Relaxed point defects in La8Si5ON14 (P-1)

Each is one defect in a periodic cell, named by the atoms that it adds and removes. Nearby atoms may have rearranged, and its site needn't be the most stable one. Unless it was free, the lattice is the bulk crystal's, which may come from another functional.

Si in place of one N atom (La32N55O4Si21, charge -1), loosely relaxed in r2SCAN:
112
Lattice="-11.497 0.0023 -0.0002 -5.5757 11.394 0.0148 -0.0016 -5.0963 -12.4745" pbc="T T T"
N -5.605 6.284 -12.458
Si -6.971 2.649 -12.042
Si -12.769 2.664 -12.042
La -15.443 4.375 -11.965
La -9.634 4.42 -11.953
N -5.791 -1.429 -11.914
N -2.972 -1.178 -11.895
N -11.553 -1.53 -11.826
N -8.719 -1.2 -11.814
N -13.04 4.243 -11.382
N -7.211 4.232 -11.384
La -10.036 1.119 -11.268
La -4.268 1.095 -11.298
Si -12.334 5.766 -11.144
Si -6.57 5.775 -11.115
N -12.691 1.481 -10.789
N -6.905 1.476 -10.783
N -7.808 6.928 -10.836
N -13.525 6.954 -10.825
La -10.113 -3.367 -10.499
La -4.368 -3.373 -10.52
La -12.958 -0.794 -9.962
La -7.201 -0.783 -9.959
N -11.155 5.688 -9.857
N -5.408 5.708 -9.804
N -9.79 3.121 -9.682
N -4.023 3.165 -9.609
O -10.076 -0.09 -9.125
O -4.318 -0.081 -9.149
La -13.157 3.135 -9
La -7.395 3.141 -8.986
Si -10.283 4.582 -8.879
Si -4.528 4.62 -8.799
N -11.463 -2.425 -8.561
N -5.7 -2.426 -8.579
La -12.829 7.036 -8.371
N -8.684 -2.36 -8.26
N -2.931 -2.353 -8.309
La -7.097 7.03 -8.348
Si -10.128 -1.444 -8.118
Si -4.368 -1.429 -8.149
N -8.941 5.344 -8.036
N -14.733 5.422 -7.869
N -7.108 0.923 -7.472
N -12.944 0.974 -7.458
N -11.13 4.084 -7.407
La -10.4 1.512 -7.299
La -4.617 1.511 -7.301
N -5.386 4.092 -7.341
Si -9.529 4.47 -6.612
N -10.349 -0.889 -6.503
N -4.565 -0.903 -6.514
Si -3.845 4.498 -6.494
La -7.2 -1.33 -6.421
La -1.407 -1.341 -6.416
N -8.485 3.078 -6.44
N -2.788 3.134 -6.265
La -9.902 7.807 -6.098
Si -13.225 1.789 -5.98
Si -7.44 1.771 -6.019
N -12.48 7.223 -5.977
N -6.689 7.244 -5.966
La -15.616 7.632 -6.045
La -12.477 4.788 -5.206
N -11.694 2.192 -5.119
N -5.925 2.201 -5.124
La -6.678 4.766 -5.146
N -4.085 5.308 -5.009
N -8.079 0.877 -4.64
N -2.354 0.888 -4.601
Si -9.644 5.42 -4.623
Si -12.698 7.755 -4.348
Si -6.909 7.765 -4.338
N -14.15 8.671 -4.22
La -9.984 -0.74 -4.1
La -4.224 -0.726 -4.102
N -8.339 8.703 -4.137
N -11.393 8.782 -3.897
N -5.592 8.797 -3.917
Si -12.574 1.685 -3.663
Si -6.798 1.66 -3.677
La -3.943 3.16 -3.466
La -9.713 2.9 -3.353
O -12.813 6.418 -3.328
O -6.746 6.443 -3.3
N -13.092 3.131 -2.849
N -7.326 3.077 -2.829
N -5.922 0.574 -2.673
N -11.664 0.637 -2.64
La -4.149 7.071 -2.525
La -9.924 7.205 -2.392
La -6.964 9.655 -1.958
La -12.733 9.681 -1.937
N -4.435 4.802 -1.694
N -9.298 -0.619 -1.622
N -3.535 -0.632 -1.632
N -10.232 4.875 -1.501
Si -10.533 0.521 -1.303
Si -4.786 0.509 -1.344
La -12.79 5.193 -1.207
La -7.116 5.196 -1.235
N -4.14 2.048 -1.042
N -9.867 2.052 -0.973
N -14.14 7.467 -0.582
N -8.359 7.486 -0.563
La -7.409 1.924 -0.464
La -1.69 1.904 -0.488
N -11.334 7.824 -0.516
N -5.551 7.754 -0.549
Si -4.367 3.646 -0.416
Si -10.124 3.645 -0.322
N -11.362 11.354 -0.023

Si in place of one N atom (La32N55O4Si21, charge -3), loosely relaxed in r2SCAN:
112
Lattice="-11.497 0.0023 -0.0002 -5.5757 11.394 0.0148 -0.0016 -5.0963 -12.4745" pbc="T T T"
N -5.615 6.272 -12.455
Si -6.979 2.638 -12.052
Si -12.777 2.654 -12.04
La -15.45 4.371 -11.956
La -9.642 4.411 -11.963
N -5.796 -1.447 -11.908
N -2.979 -1.197 -11.886
N -11.564 -1.533 -11.812
N -8.726 -1.221 -11.788
N -13.052 4.236 -11.391
N -7.22 4.225 -11.395
La -10.035 1.115 -11.267
La -4.269 1.089 -11.304
Si -12.348 5.757 -11.148
Si -6.582 5.766 -11.115
N -12.705 1.475 -10.785
N -6.913 1.469 -10.793
N -13.539 6.939 -10.825
N -7.813 6.92 -10.84
La -10.113 -3.376 -10.486
La -4.363 -3.383 -10.513
La -12.96 -0.801 -9.96
La -7.2 -0.791 -9.964
N -11.171 5.674 -9.868
N -5.425 5.696 -9.803
N -9.809 3.096 -9.708
N -4.043 3.155 -9.618
O -10.088 -0.086 -9.114
O -4.316 -0.081 -9.149
La -13.148 3.128 -8.976
La -7.379 3.129 -8.983
Si -10.292 4.559 -8.905
Si -4.535 4.611 -8.803
N -11.471 -2.419 -8.57
N -5.706 -2.422 -8.592
N -2.937 -2.371 -8.37
La -12.827 7.02 -8.358
N -8.687 -2.367 -8.312
La -7.097 7.009 -8.324
Si -4.362 -1.441 -8.162
Si -10.126 -1.454 -8.124
N -8.941 5.336 -8.11
N -14.732 5.42 -7.906
N -7.104 0.918 -7.483
N -12.945 0.976 -7.46
N -11.107 4.082 -7.42
La -10.385 1.515 -7.29
La -4.601 1.514 -7.302
N -5.375 4.103 -7.333
Si -9.484 4.496 -6.645
N -10.312 -0.927 -6.497
N -4.524 -0.936 -6.519
N -8.468 3.075 -6.507
Si -3.815 4.514 -6.502
La -7.18 -1.351 -6.437
La -1.412 -1.365 -6.424
N -14.27 3.138 -6.301
La -9.876 7.791 -6.103
Si -13.228 1.788 -5.975
Si -7.44 1.773 -6.028
N -12.549 7.315 -5.986
N -6.672 7.379 -5.974
La -15.589 7.642 -6.021
La -12.443 4.792 -5.18
N -11.689 2.159 -5.116
N -5.92 2.179 -5.125
La -6.7 4.764 -5.133
N -4.035 5.318 -5.01
N -8.1 0.912 -4.64
N -2.377 0.92 -4.579
Si -9.621 5.408 -4.635
Si -12.705 7.787 -4.339
Si -6.892 7.803 -4.322
N -14.154 8.695 -4.15
La -9.984 -0.709 -4.092
La -4.226 -0.722 -4.105
N -8.333 8.712 -4.075
N -11.387 8.794 -3.885
N -5.58 8.826 -3.86
Si -12.578 1.692 -3.651
Si -6.808 1.67 -3.672
La -3.978 3.19 -3.489
La -9.769 2.947 -3.327
O -12.787 6.444 -3.326
O -6.711 6.461 -3.319
N -13.053 3.147 -2.83
N -7.277 3.087 -2.795
N -5.942 0.558 -2.674
N -11.675 0.631 -2.627
La -4.15 7.084 -2.521
La -9.937 7.193 -2.403
La -12.742 9.678 -1.931
La -6.968 9.66 -1.947
N -4.434 4.813 -1.665
N -9.298 -0.613 -1.604
N -3.547 -0.628 -1.629
N -10.228 4.877 -1.463
Si -10.54 0.52 -1.293
Si -4.801 0.508 -1.348
La -7.097 5.17 -1.288
La -12.775 5.174 -1.239
N -4.151 2.042 -1.041
N -9.884 2.046 -0.938
N -14.148 7.463 -0.581
N -8.363 7.486 -0.577
La -7.426 1.914 -0.474
La -1.699 1.9 -0.489
N -11.339 7.817 -0.509
N -5.55 7.755 -0.545
Si -4.373 3.636 -0.409
Si -10.13 3.637 -0.295
N -11.376 11.347 -0.027

Si in place of one N atom (La32N55O4Si21, charge +2, atomic moments summing to 0.5 μB), loosely relaxed in r2SCAN:
112
Lattice="-11.497 0.0023 -0.0002 -5.5757 11.394 0.0148 -0.0016 -5.0963 -12.4745" pbc="T T T"
N -11.436 -5.026 -12.418
N -5.658 -4.916 -12.363
N -11.524 -1.415 -11.957
Si -7.179 2.637 -12.035
N -5.779 -1.374 -11.893
N -2.976 -1.131 -11.872
Si -12.703 2.589 -11.924
La -15.262 4.535 -11.884
N -8.713 -1.2 -11.842
La -9.4 4.877 -11.648
N -12.837 4.236 -11.487
N -7.074 4.223 -11.415
La -4.273 1.129 -11.261
Si -12.259 5.789 -11.131
Si -6.484 5.779 -11.11
La -9.941 1.09 -11.026
N -13.625 6.806 -10.882
N -7.198 1.48 -10.777
N -7.83 6.838 -10.844
La -10.124 -3.314 -10.562
N -12.707 1.502 -10.624
La -4.378 -3.218 -10.51
La -12.932 -0.798 -9.981
La -7.215 -0.786 -9.933
N -11.152 5.744 -9.761
N -5.376 5.731 -9.776
N -9.724 3.234 -9.582
N -4.009 3.184 -9.646
O -4.432 -0.069 -9.168
O -10.124 -0.1 -9.036
La -13.151 3.131 -8.891
La -7.393 3.127 -8.932
Si -4.523 4.613 -8.784
Si -10.298 4.64 -8.742
N -11.485 -2.442 -8.599
N -5.721 -2.436 -8.509
La -12.929 7.028 -8.4
La -7.088 7.036 -8.356
N -8.695 -2.352 -8.293
N -2.963 -2.331 -8.329
Si -10.158 -1.491 -8.086
Si -4.396 -1.395 -8.135
N -14.737 5.384 -7.831
N -9.023 5.454 -7.797
N -12.933 0.971 -7.432
N -7.197 0.971 -7.441
N -11.144 4.05 -7.312
N -5.393 4.059 -7.338
La -10.392 1.481 -7.202
La -4.642 1.505 -7.247
N -10.37 -0.974 -6.46
N -4.566 -0.872 -6.512
Si -9.6 4.466 -6.469
Si -3.859 4.466 -6.469
La -7.204 -1.336 -6.413
La -1.486 -1.347 -6.437
La -10.007 7.703 -6.275
N -8.528 3.127 -6.215
N -2.793 3.112 -6.232
Si -7.469 1.769 -5.951
N -12.573 7.135 -6.025
N -6.612 7.157 -5.983
La -15.606 7.583 -6.017
Si -13.231 1.762 -5.949
La -12.466 4.738 -5.196
La -6.681 4.758 -5.182
N -11.689 2.179 -5.093
N -5.931 2.173 -5.1
N -9.903 5.256 -4.994
N -4.136 5.269 -4.983
N -8.084 0.84 -4.579
N -2.339 0.847 -4.584
Si -12.685 7.707 -4.406
Si -6.937 7.737 -4.398
N -8.374 8.67 -4.366
La -10.032 -0.782 -4.095
La -4.212 -0.778 -4.086
N -14.128 8.6 -4.12
N -11.353 8.746 -4.14
N -5.628 8.68 -3.83
Si -6.79 1.646 -3.64
Si -12.567 1.656 -3.642
La -9.674 3.036 -3.461
La -3.956 3.154 -3.455
O -12.556 6.373 -3.375
O -7.18 6.384 -3.388
La -9.743 6.766 -3.142
N -13.075 3.115 -2.835
N -7.298 3.098 -2.834
N -11.674 0.586 -2.627
N -5.926 0.556 -2.613
La -4.161 7.099 -2.45
La -12.758 9.693 -2.108
La -6.986 9.676 -1.935
N -10.078 4.793 -1.745
N -4.446 4.858 -1.694
N -9.302 -0.656 -1.626
N -3.395 -0.444 -1.567
Si -10.506 0.537 -1.324
Si -4.744 0.585 -1.315
La -12.75 5.152 -1.245
La -7.082 5.163 -1.192
N -9.829 2.07 -1.071
N -4.139 2.15 -1.084
Si -10.581 7.941 -0.76
N -5.875 7.519 -0.671
N -13.982 7.449 -0.596
La -7.413 1.92 -0.487
La -1.73 1.868 -0.532
Si -10.072 3.672 -0.425
Si -4.358 3.713 -0.418
N -8.817 7.672 -0.42

Si in place of one N atom (La32N55O4Si21, charge +4, atomic moments summing to 0.5 μB), relaxed in r2SCAN:
112
Lattice="-11.497 0.0023 -0.0002 -5.5757 11.394 0.0148 -0.0016 -5.0963 -12.4745" pbc="T T T"
N -11.458 -5.01 -12.373
Si -6.951 2.593 -12.039
Si -12.627 2.789 -12.04
La -15.489 4.343 -11.958
N -11.472 -1.635 -11.944
N -8.67 -1.172 -11.876
La -9.484 4.545 -11.877
N -5.718 -1.258 -11.818
N -2.921 -1.266 -11.767
N -7.068 4.197 -11.459
La -9.921 1.084 -11.304
N -13.04 4.257 -11.279
La -4.367 1.025 -11.082
Si -6.526 5.748 -11.089
Si -12.272 5.778 -11.138
N -12.644 1.451 -11.007
N -7.83 -4.373 -10.833
N -7.89 6.754 -10.82
N -6.955 1.467 -10.735
La -10.079 -3.425 -10.556
La -4.345 -3.315 -10.427
La -12.851 -0.824 -10.001
La -7.236 -0.799 -9.906
N -11.079 5.715 -9.845
N -5.384 5.693 -9.779
N -4.041 3.138 -9.578
N -9.706 3.19 -9.597
O -10.088 -0.113 -9.212
O -4.484 -0.066 -9.019
La -7.363 3.111 -8.953
La -13.192 3.166 -8.95
Si -10.254 4.635 -8.782
Si -4.521 4.609 -8.764
N -11.471 -2.456 -8.6
N -5.736 -2.459 -8.511
La -12.82 7.025 -8.354
La -7.085 7.02 -8.383
N -8.708 -2.377 -8.262
N -2.965 -2.33 -8.344
Si -10.151 -1.449 -8.173
Si -4.426 -1.448 -8.062
N -14.709 5.406 -7.845
N -8.997 5.431 -7.782
N -12.96 1.031 -7.482
N -7.26 0.971 -7.4
La -10.406 1.539 -7.374
N -11.166 4.121 -7.333
N -5.381 4.103 -7.309
La -4.656 1.531 -7.169
N -10.41 -0.849 -6.583
La -7.291 -1.332 -6.488
La -1.508 -1.304 -6.513
N -4.59 -0.985 -6.408
Si -9.624 4.472 -6.44
Si -3.842 4.525 -6.448
N -8.606 3.099 -6.172
N -14.276 3.179 -6.176
La -9.807 7.561 -6.182
La -15.723 7.666 -6.127
Si -13.221 1.81 -5.974
N -6.74 7.212 -6.002
Si -7.527 1.77 -5.912
N -12.261 7.287 -5.859
La -6.705 4.779 -5.211
N -11.697 2.204 -5.085
N -5.97 2.247 -5.145
La -12.423 4.776 -5.13
N -4.142 5.368 -4.984
N -9.865 5.291 -4.949
N -2.348 0.837 -4.634
N -8.065 0.89 -4.432
Si -12.768 7.845 -4.352
Si -6.934 7.759 -4.389
N -14.098 8.89 -4.405
La -10.186 -0.638 -4.235
N -8.423 8.6 -4.21
La -4.145 -0.779 -4.057
N -5.607 8.732 -3.936
Si -12.611 1.687 -3.649
Si -6.727 1.774 -3.645
La -9.628 3.068 -3.467
La -3.984 3.191 -3.423
O -6.964 6.419 -3.339
O -13.071 6.483 -3.285
N -11.571 8.493 -3.201
N -13.157 3.115 -2.842
N -7.188 3.228 -2.831
N -5.764 0.698 -2.717
La -9.508 6.831 -2.664
N -11.761 0.656 -2.582
La -4.126 7.081 -2.578
La -13.015 10.293 -2.205
Si -12.225 7.421 -1.956
La -6.861 9.653 -1.914
N -10.129 4.71 -1.693
N -15.24 10.52 -1.693
N -3.365 -0.482 -1.566
N -4.25 4.855 -1.597
Si -10.563 0.522 -1.318
Si -4.738 0.526 -1.317
La -6.938 5.182 -1.18
N -9.656 1.947 -1.072
La -12.808 4.826 -1.077
N -13.633 7.846 -1.021
N -4.257 2.087 -0.912
N -8.378 7.471 -0.56
La -1.825 1.696 -0.499
N -5.479 7.592 -0.511
La -7.234 2.046 -0.378
Si -10.021 3.543 -0.427
Si -4.298 3.69 -0.323
N -11.385 11.245 -0.113

Si in place of one N atom (La32N55O4Si21, charge +6, atomic moments summing to 0.5 μB), loosely relaxed in r2SCAN:
112
Lattice="-11.497 0.0023 -0.0002 -5.5757 11.394 0.0148 -0.0016 -5.0963 -12.4745" pbc="T T T"
N -11.457 -4.937 -12.41
N -8.849 -0.872 -12.184
Si -6.846 2.667 -12.066
Si -12.591 2.643 -11.979
N -11.66 -1.505 -11.859
La -15.47 4.555 -11.868
La -9.439 4.609 -11.859
N -5.951 -1.48 -11.85
N -3.161 -1.373 -11.599
N -13.018 4.244 -11.628
N -7.023 4.244 -11.439
La -9.898 1.189 -11.241
Si -12.34 5.769 -11.184
Si -6.523 5.811 -11.091
La -4.356 1.127 -11.01
N -13.598 6.901 -10.859
N -12.872 1.469 -10.817
N -6.857 1.473 -10.808
N -7.914 6.771 -10.833
La -10.191 -3.298 -10.532
La -4.427 -3.352 -10.419
La -7.27 -0.779 -9.906
La -12.999 -0.799 -9.837
N -11.234 5.619 -9.843
N -5.363 5.789 -9.782
N -9.675 3.215 -9.614
N -4.018 3.251 -9.62
O -10.037 -0.101 -9.184
O -4.395 -0.063 -8.986
La -7.327 3.138 -8.969
La -13.187 3.17 -8.935
Si -10.292 4.627 -8.796
Si -4.514 4.684 -8.752
N -11.5 -2.397 -8.57
N -5.783 -2.399 -8.553
La -12.87 7.041 -8.397
La -7.117 7.048 -8.367
N -8.724 -2.382 -8.31
N -2.996 -2.374 -8.226
Si -10.143 -1.432 -8.14
Si -4.444 -1.456 -8.035
N -14.721 5.458 -7.792
N -9.075 5.524 -7.827
N -12.919 0.999 -7.489
N -7.185 0.98 -7.473
La -10.367 1.521 -7.346
N -11.135 4.068 -7.332
N -5.374 4.107 -7.319
La -4.63 1.498 -7.143
La -7.273 -1.33 -6.475
N -10.323 -0.891 -6.516
Si -9.586 4.499 -6.492
La -1.419 -1.315 -6.424
N -4.668 -1.018 -6.373
Si -3.835 4.507 -6.441
N -8.513 3.158 -6.31
N -14.254 3.155 -6.244
La -9.836 7.566 -6.155
La -15.639 7.634 -6.138
Si -13.212 1.78 -5.995
Si -7.473 1.807 -6.006
N -6.594 7.229 -6
N -12.27 7.293 -5.892
La -12.433 4.705 -5.19
La -6.647 4.769 -5.213
N -11.708 2.19 -5.083
N -5.941 2.214 -5.136
N -9.78 5.242 -4.952
N -4.107 5.319 -4.955
N -2.371 0.817 -4.665
N -8.141 0.985 -4.597
Si -6.754 7.769 -4.39
Si -12.631 7.733 -4.303
N -8.231 8.646 -4.178
N -13.858 8.884 -4.155
La -9.962 -0.693 -4.123
La -4.127 -0.8 -4.048
N -5.421 8.698 -3.888
Si -12.623 1.633 -3.653
Si -6.791 1.698 -3.679
La -9.618 3 -3.67
La -3.998 3.119 -3.432
O -13.023 6.254 -3.378
O -6.774 6.412 -3.347
N -11.272 8.016 -3.161
N -13.218 3.019 -2.812
N -7.285 3.155 -2.848
N -5.889 0.568 -2.727
La -9.134 6.845 -2.728
N -11.74 0.544 -2.649
La -4.09 7.013 -2.599
Si -11.929 6.764 -2.144
La -6.854 9.674 -1.942
La -12.797 9.9 -1.895
N -3.429 -0.487 -1.582
N -9.259 -0.39 -1.58
N -10.913 5.473 -1.519
Si -10.577 0.693 -1.354
N -4.35 4.851 -1.446
Si -4.805 0.545 -1.342
N -10.024 2.33 -1.271
N -4.249 2.104 -1.05
La -6.87 5.18 -1.085
N -13.157 7.358 -1.084
La -13.318 4.765 -0.848
N -8.259 7.549 -0.605
La -1.869 1.683 -0.533
La -7.576 1.946 -0.538
Si -10.353 3.833 -0.462
N -5.343 7.745 -0.515
Si -4.48 3.589 -0.253
N -5.793 -0.02 -0.055

Si in place of one N atom (La32N55O4Si21, charge -2, atomic moments summing to 0.5 μB), loosely relaxed in r2SCAN:
112
Lattice="-11.497 0.0023 -0.0002 -5.5757 11.394 0.0148 -0.0016 -5.0963 -12.4745" pbc="T T T"
N -5.608 6.283 -12.453
Si -6.976 2.644 -12.046
Si -12.772 2.66 -12.041
La -15.448 4.372 -11.962
La -9.636 4.42 -11.955
N -5.795 -1.432 -11.91
N -2.977 -1.19 -11.89
N -11.56 -1.54 -11.82
N -8.724 -1.212 -11.801
N -13.05 4.237 -11.38
N -7.213 4.229 -11.391
La -10.034 1.118 -11.27
La -4.272 1.091 -11.299
Si -12.344 5.76 -11.146
Si -6.576 5.771 -11.115
N -12.692 1.477 -10.789
N -6.911 1.474 -10.786
N -13.531 6.948 -10.824
N -7.812 6.923 -10.836
La -10.115 -3.373 -10.495
La -4.366 -3.378 -10.515
La -12.96 -0.798 -9.963
La -7.203 -0.783 -9.96
N -11.164 5.681 -9.865
N -5.418 5.7 -9.802
N -9.796 3.109 -9.696
N -4.034 3.157 -9.614
O -10.074 -0.088 -9.121
O -4.316 -0.08 -9.146
La -13.156 3.132 -8.985
La -7.388 3.136 -8.983
Si -10.288 4.57 -8.894
Si -4.532 4.613 -8.802
N -11.467 -2.42 -8.57
N -5.704 -2.423 -8.586
La -12.827 7.027 -8.362
N -8.686 -2.365 -8.277
N -2.935 -2.363 -8.34
La -7.095 7.018 -8.332
Si -4.366 -1.435 -8.154
Si -10.128 -1.448 -8.12
N -8.942 5.342 -8.078
N -14.73 5.419 -7.893
N -7.106 0.916 -7.476
N -12.942 0.974 -7.46
N -11.118 4.082 -7.415
La -10.392 1.515 -7.297
La -4.612 1.513 -7.299
N -5.376 4.097 -7.335
Si -9.502 4.484 -6.631
N -10.34 -0.903 -6.502
N -4.547 -0.918 -6.516
N -8.477 3.073 -6.483
Si -3.825 4.508 -6.499
La -1.408 -1.357 -6.42
La -7.192 -1.344 -6.427
N -14.274 3.136 -6.289
La -9.888 7.799 -6.098
Si -13.224 1.788 -5.98
Si -7.441 1.771 -6.024
N -12.504 7.269 -5.981
N -6.675 7.322 -5.973
La -15.6 7.635 -6.035
La -12.451 4.785 -5.179
N -11.691 2.174 -5.117
N -5.923 2.183 -5.125
La -6.689 4.759 -5.134
N -4.046 5.319 -5.013
N -8.094 0.896 -4.64
N -2.365 0.901 -4.595
Si -9.621 5.416 -4.631
Si -12.699 7.771 -4.345
Si -6.899 7.786 -4.331
N -14.149 8.685 -4.193
La -9.985 -0.725 -4.096
La -4.223 -0.722 -4.104
N -8.335 8.709 -4.103
N -11.389 8.79 -3.888
N -5.586 8.813 -3.886
Si -12.58 1.688 -3.657
Si -6.804 1.662 -3.674
La -3.972 3.181 -3.479
La -9.739 2.927 -3.344
O -12.8 6.434 -3.323
O -6.724 6.453 -3.311
N -13.081 3.136 -2.839
N -7.298 3.08 -2.809
N -5.933 0.561 -2.675
N -11.674 0.634 -2.632
La -4.148 7.081 -2.524
La -9.931 7.194 -2.397
La -6.963 9.658 -1.953
La -12.74 9.681 -1.931
N -4.434 4.811 -1.675
N -9.303 -0.618 -1.615
N -3.538 -0.625 -1.629
N -10.236 4.881 -1.476
Si -10.538 0.521 -1.299
Si -4.797 0.508 -1.346
La -7.105 5.182 -1.266
La -12.785 5.179 -1.222
N -9.872 2.049 -0.961
N -4.156 2.045 -1.038
N -14.144 7.464 -0.58
N -8.362 7.488 -0.57
La -7.417 1.92 -0.469
La -1.701 1.898 -0.492
N -11.336 7.83 -0.513
N -5.551 7.75 -0.546
Si -4.371 3.642 -0.411
Si -10.128 3.639 -0.309
N -11.376 11.342 -0.03

Si in place of one La atom (La31N56O4Si21, charge +1), loosely relaxed in r2SCAN:
112
Lattice="-11.497 0.0023 -0.0002 -5.5757 11.394 0.0148 -0.0016 -5.0963 -12.4745" pbc="T T T"
Si -7.146 2.645 -12.202
N -5.82 -1.373 -11.953
Si -12.778 2.647 -11.98
La -15.451 4.411 -12.006
La -9.665 4.522 -11.95
N -11.576 -1.369 -11.928
N -8.751 -1.176 -11.889
N -3.007 -1.11 -11.891
N -7.251 4.264 -11.611
N -12.978 4.293 -11.473
La -4.357 1.115 -11.258
Si -6.596 5.791 -11.208
La -10.004 1.119 -11.118
Si -12.327 5.834 -11.127
N -7.193 1.51 -10.912
N -7.869 6.902 -10.907
N -7.946 -4.389 -10.792
N -12.714 1.524 -10.691
La -4.41 -3.284 -10.578
La -10.114 -3.357 -10.504
La -12.977 -0.768 -9.96
La -7.225 -0.789 -9.974
N -5.49 5.662 -9.857
N -11.154 5.724 -9.836
N -9.752 3.201 -9.687
N -4.064 3.168 -9.691
O -10.072 -0.156 -9.102
O -4.426 -0.096 -9.103
La -7.41 3.143 -9.046
La -13.183 3.157 -8.958
Si -4.569 4.611 -8.852
Si -10.288 4.62 -8.843
N -5.754 -2.422 -8.635
N -11.431 -2.498 -8.535
N -2.925 -2.296 -8.383
La -7.212 7.049 -8.427
La -12.732 7.03 -8.277
N -8.67 -2.423 -8.207
Si -10.11 -1.493 -8.074
Si -4.411 -1.501 -8.101
N -14.767 5.424 -7.916
N -8.991 5.373 -7.889
N -7.15 0.927 -7.5
N -12.958 0.972 -7.464
N -5.399 4.046 -7.397
N -11.171 4.058 -7.411
La -10.41 1.453 -7.263
La -4.654 1.475 -7.287
Si -9.616 4.409 -6.571
La -1.476 -1.353 -6.457
N -4.604 -0.991 -6.451
N -10.325 -0.924 -6.465
Si -3.867 4.482 -6.544
La -7.15 -1.428 -6.411
N -8.535 3.077 -6.382
N -14.274 3.162 -6.278
La -15.755 7.573 -6.184
Si -13.246 1.792 -5.993
Si -7.47 1.762 -6.042
N -6.721 7.196 -6.02
N -12.125 7.277 -5.718
La -9.68 7.397 -5.493
N -5.944 2.197 -5.164
La -6.678 4.749 -5.247
N -11.712 2.2 -5.142
La -12.443 4.756 -5.148
N -4.184 5.299 -5.081
N -9.876 5.079 -5.035
N -2.388 0.896 -4.609
N -8.134 0.955 -4.63
Si -6.74 7.765 -4.385
N -8.023 8.913 -4.223
La -9.806 -0.801 -4.054
La -4.151 -0.772 -4.071
Si -12.386 7.622 -4.022
N -5.274 8.574 -4.015
N -13.429 9.008 -3.943
Si -12.556 1.658 -3.68
Si -6.807 1.693 -3.704
La -9.664 3.098 -3.591
La -3.942 3.148 -3.496
O -6.857 6.4 -3.428
O -13.149 6.286 -3.349
N -10.83 7.8 -3.138
N -13.063 3.117 -2.873
N -7.324 3.155 -2.9
N -11.64 0.554 -2.716
N -5.899 0.616 -2.706
La -4.083 6.999 -2.538
La -7.002 9.67 -2.029
La -12.623 9.73 -1.779
N -4.421 4.808 -1.743
N -3.529 -0.555 -1.643
N -9.193 -0.462 -1.561
Si -10.185 7.052 -1.622
N -10.211 5.243 -1.501
Si -10.515 0.63 -1.367
Si -4.779 0.59 -1.357
La -7.119 5.254 -1.33
N -9.969 2.259 -1.212
La -12.917 5.21 -1.159
N -4.119 2.113 -1.067
N -8.619 7.533 -0.802
N -5.707 7.643 -0.672
La -7.51 1.969 -0.522
La -1.684 1.951 -0.523
N -14.153 7.466 -0.522
Si -4.388 3.695 -0.44
Si -10.147 3.806 -0.415
N -11.291 7.682 -0.41
N -11.465 0.111 0
N -5.773 0.085 -0.014
